Relaxed structures: Hf3GaN

One point defect at a time was put into Hf3GaN: Ga vacancy; Hf vacancy (15-fold site); N interstitial. The perfect cell has 30 atoms. Its lattice was held, and the atoms relaxed.

A neutral Ga vacancy in Hf3GaN (Cmcm), 30-atom cell, relaxed in r2SCAN:
{"group": "Amm2", "cell": {"a": 8.703, "b": 10.022, "c": 11.23}, "sites": [["Ga", "2b", 0.5, 0, 0.5831], ["Ga", "4d", 0, 0.171, 0.5796], ["Ga", "4e", 0.5, 0.1636, 0.0904], ["Hf", "2a", 0, 0, 0.39], ["Hf", "2b", 0.5, 0, 0.2892], ["Hf", "4c", 0.1999, 0, 0.704], ["Hf", "4c", 0.3042, 0, 0.9568], ["Hf", "4d", 0, 0.1597, 0.8878], ["Hf", "4e", 0.5, 0.1677, 0.7793], ["Hf", "8f", 0.195, 0.163, 0.2047], ["Hf", "8f", 0.2962, 0.1708, 0.4626], ["N", "4c", 0.2476, 0, 0.3353], ["N", "8f", 0.2498, 0.169, 0.8306]]}

A neutral Ga vacancy in Hf3GaN (Cmcm), 30-atom cell, relaxed in PBEsol:
{"group": "Amm2", "cell": {"a": 8.666, "b": 9.946, "c": 11.165}, "sites": [["Ga", "2b", 0.5, 0, 0.5837], ["Ga", "4d", 0, 0.1698, 0.5794], ["Ga", "4e", 0.5, 0.1649, 0.0906], ["Hf", "2a", 0, 0, 0.3886], ["Hf", "2b", 0.5, 0, 0.2891], ["Hf", "4c", 0.1999, 0, 0.7046], ["Hf", "4c", 0.3044, 0, 0.957], ["Hf", "4d", 0, 0.1602, 0.8873], ["Hf", "4e", 0.5, 0.1676, 0.7808], ["Hf", "8f", 0.1948, 0.1632, 0.2048], ["Hf", "8f", 0.2963, 0.1705, 0.4619], ["N", "4c", 0.2478, 0, 0.3351], ["N", "8f", 0.2494, 0.1688, 0.8306]]}

A neutral Hf vacancy (15-fold site) in Hf3GaN (Cmcm), 30-atom cell, relaxed in r2SCAN:
29
Lattice="5.0111 5.6149 0 -5.0111 5.6149 0 0 0 8.7033" pbc="T T T"
N 1.67 5.618 0.001
Hf -0.011 4.181 0.417
Hf 3.351 4.181 0.417
Ga -1.858 2.835 2.118
Ga 0.188 8.449 2.118
Hf -0.071 0.581 2.153
Ga 1.67 2.742 2.161
Hf 1.67 6.097 2.195
Hf -1.6 6.196 2.153
Hf -0.041 4.13 3.904
Hf 3.381 4.13 3.904
Hf -3.341 4.184 4.039
N 1.67 5.567 4.347
N -5.001 5.609 4.382
N -1.68 5.609 4.382
Hf 0.007 7.032 4.756
Hf 3.334 7.032 4.756
Hf -3.341 7.058 4.76
Ga 0.006 2.832 6.546
Hf 1.67 5.038 6.523
Ga -1.676 8.447 6.546
Ga 1.67 8.47 6.486
Hf -1.634 5.054 6.579
Hf -0.037 10.669 6.579
Hf 0.06 7.088 8.265
Hf 3.28 7.088 8.265
Hf -3.341 6.942 8.351
N -1.576 5.708 8.691
N 4.917 5.708 8.691

A neutral Hf vacancy (15-fold site) in Hf3GaN (Cmcm), 30-atom cell, relaxed in PBEsol:
29
Lattice="4.9732 5.5826 0 -4.9732 5.5826 0 0 0 8.6661" pbc="T T T"
N 1.658 5.584 0.002
Hf -0.011 4.16 0.408
Hf 3.327 4.16 0.408
Hf -0.063 0.564 2.141
Ga -1.825 2.815 2.113
Hf -1.595 6.146 2.141
Ga 0.167 8.398 2.113
Ga 1.658 2.726 2.154
Hf 1.658 6.059 2.183
Hf -0.037 4.115 3.893
Hf 3.353 4.115 3.893
Hf -3.315 4.161 4.018
N 1.658 5.536 4.33
N -4.967 5.577 4.36
N -1.663 5.577 4.36
Hf -3.315 7.01 4.735
Hf 0.007 6.988 4.735
Hf 3.309 6.988 4.735
Ga 0.009 2.814 6.515
Hf 1.658 5.024 6.497
Ga -1.667 8.396 6.515
Ga 1.658 8.424 6.457
Hf -1.627 5.032 6.552
Hf -0.03 10.615 6.552
Hf 0.063 7.052 8.236
Hf 3.253 7.052 8.236
Hf -3.315 6.903 8.314
N -1.57 5.666 8.658
N 4.886 5.666 8.658

A neutral N interstitial in Hf3GaN (Cmcm), 30-atom cell, relaxed in r2SCAN:
{"group": "Amm2", "cell": {"a": 8.703, "b": 10.022, "c": 11.23}, "sites": [["Ga", "2a", 0, 0, 0.7481], ["Ga", "2b", 0.5, 0, 0.2563], ["Ga", "4d", 0, 0.1767, 0.2504], ["Ga", "4e", 0.5, 0.1663, 0.762], ["Hf", "2a", 0, 0, 0.059], ["Hf", "2b", 0.5, 0, 0.9587], ["Hf", "4c", 0.219, 0, 0.3763], ["Hf", "4c", 0.3034, 0, 0.6398], ["Hf", "4d", 0, 0.1628, 0.547], ["Hf", "4e", 0.5, 0.173, 0.4579], ["Hf", "8f", 0.2021, 0.1636, 0.8784], ["Hf", "8f", 0.2968, 0.1666, 0.1368], ["N", "2a", 0, 0, 0.4297], ["N", "4c", 0.2491, 0, 0.0083], ["N", "8f", 0.2538, 0.1642, 0.5081]]}

A neutral N interstitial in Hf3GaN (Cmcm), 30-atom cell, relaxed in PBEsol:
{"group": "Amm2", "cell": {"a": 8.666, "b": 9.946, "c": 11.165}, "sites": [["Ga", "2a", 0, 0, 0.7484], ["Ga", "2b", 0.5, 0, 0.2558], ["Ga", "4d", 0, 0.1751, 0.2513], ["Ga", "4e", 0.5, 0.1663, 0.7618], ["Hf", "2a", 0, 0, 0.0578], ["Hf", "2b", 0.5, 0, 0.9595], ["Hf", "4c", 0.2208, 0, 0.377], ["Hf", "4c", 0.3021, 0, 0.6392], ["Hf", "4d", 0, 0.1627, 0.5459], ["Hf", "4e", 0.5, 0.1726, 0.4591], ["Hf", "8f", 0.2025, 0.1638, 0.8789], ["Hf", "8f", 0.2962, 0.1665, 0.1366], ["N", "2a", 0, 0, 0.4268], ["N", "4c", 0.2493, 0, 0.0083], ["N", "8f", 0.2536, 0.1651, 0.5082]]}
